Relaxed structures from a DFT study of one Cu atom on free-standing monolayer GaSe with one Se vacancy in the upper face

They can include metastable forms and reference structures, such as a clean host or a free molecule. Learned potentials proposed many of the starting structures, and made any amorphous part.

A slab (CuGa32Se31, net moment 1 μB), relaxed in r2SCAN+rVV10:
64
Lattice="15.0029 0 0 -7.5014 12.9929 0 0 0 19" pbc="T T F"
Se 7.369 12.884 6.951
Se 5.526 9.683 7.098
Se 9.387 9.673 7.133
Se 11.19 0.022 7.214
Se 9.334 3.245 7.236
Se -1.876 3.27 7.221
Se -0.014 6.518 7.24
Se 3.694 6.501 7.242
Se 7.451 6.46 7.227
Se 11.249 6.462 7.229
Se -1.896 9.735 7.207
Se 1.823 9.766 7.225
Se -3.796 12.93 7.184
Se 7.412 0.029 7.287
Se 5.548 3.249 7.271
Se 1.833 3.221 7.534
Ga 7.438 10.732 8.199
Ga 1.704 0.689 8.296
Ga 13.143 1.055 8.305
Ga 9.35 7.539 8.346
Ga 3.728 10.83 8.336
Ga 5.505 1.086 8.435
Ga 9.328 1.089 8.406
Ga 7.455 4.306 8.407
Ga 11.228 4.301 8.39
Ga -1.899 7.591 8.39
Ga 1.845 7.614 8.414
Ga 5.584 7.59 8.364
Ga -3.786 10.765 8.374
Ga -0.05 10.834 8.399
Ga -0.121 4.418 8.487
Ga 3.776 4.406 8.505
Cu 1.585 2.416 9.862
Ga 7.635 10.881 10.642
Ga 1.057 0.256 10.792
Ga 9.371 1.105 10.835
Ga 13.414 1.121 10.765
Ga 7.445 4.3 10.841
Ga 11.245 4.299 10.825
Ga 9.357 7.526 10.774
Ga -1.903 7.642 10.826
Ga 5.646 7.68 10.801
Ga -3.801 10.829 10.816
Ga -0.034 10.872 10.826
Ga 3.799 10.898 10.763
Ga 5.386 1.091 10.869
Ga -0.071 4.493 10.927
Ga 3.75 4.474 10.934
Ga 1.871 7.677 10.853
Se 7.406 0.048 11.948
Se 11.4 0.074 11.876
Se 7.469 6.494 11.95
Se 9.345 9.68 11.923
Se 5.739 9.904 11.886
Se -4.081 12.971 11.93
Se -1.869 3.24 12.008
Se 5.565 3.25 12.041
Se 9.353 3.258 11.998
Se 1.834 3.377 11.97
Se 11.245 6.483 11.954
Se -0.027 6.651 12.049
Se 3.775 6.67 12.036
Se -1.913 9.797 11.989
Se 1.904 9.864 11.961

A slab (CuGa32Se31, net moment 1 μB), relaxed in r2SCAN+rVV10:
64
Lattice="15.0029 0 0 -7.5014 12.9929 0 0 0 19" pbc="T T F"
Se -7.227 12.847 6.809
Cu 13.321 0.985 7.154
Se -1.861 3.347 7.251
Se 1.878 3.267 7.331
Se -5.568 9.7 7.345
Se -1.831 9.732 7.332
Se 5.622 9.753 7.331
Se -3.672 12.984 7.346
Se 3.683 12.951 7.252
Se 7.516 -0.001 7.388
Se 5.64 3.248 7.352
Se 9.369 3.266 7.386
Se -3.731 6.503 7.389
Se 0.025 6.502 7.359
Se 3.772 6.497 7.361
Se 7.52 6.504 7.352
Se 1.893 9.739 7.359
Ga 1.799 1.01 8.296
Ga 7.537 10.949 8.296
Ga 5.645 1.092 8.533
Ga 9.389 1.098 8.535
Ga 0.004 4.331 8.506
Ga 3.762 4.322 8.504
Ga 11.257 4.331 8.535
Ga 7.485 4.354 8.529
Ga -1.842 7.588 8.525
Ga 1.895 7.58 8.516
Ga 5.651 7.594 8.504
Ga 9.389 7.577 8.532
Ga -3.699 10.811 8.489
Ga 0.02 10.813 8.525
Ga 3.764 10.843 8.506
Ga 12.194 1.633 9.167
Ga 1.676 0.928 10.766
Ga 7.546 11.101 10.766
Ga -0.016 4.314 10.944
Ga 3.752 4.297 10.935
Ga 1.893 7.581 10.942
Ga 5.668 7.616 10.934
Ga -3.719 10.822 10.914
Ga 3.767 10.869 10.944
Ga 5.61 1.095 10.956
Ga 9.463 1.069 10.99
Ga 7.5 4.345 10.962
Ga 11.319 4.282 10.99
Ga -1.851 7.588 10.959
Ga 9.37 7.607 10.956
Ga 0.015 10.821 10.959
Ga 13.491 0.884 11.146
Se 3.634 0.01 12.01
Se 1.835 3.102 11.986
Se -5.683 9.861 12.01
Se 5.744 9.873 11.986
Se 5.625 3.251 12.127
Se 9.393 3.252 12.101
Se -3.737 6.516 12.104
Se 0.029 6.484 12.101
Se 3.774 6.496 12.083
Se 7.51 6.517 12.127
Se 1.911 9.745 12.101
Se -1.865 9.751 12.124
Se 0.001 12.991 12.104
Se -1.805 3.217 12.191
Se 3.822 12.967 12.191
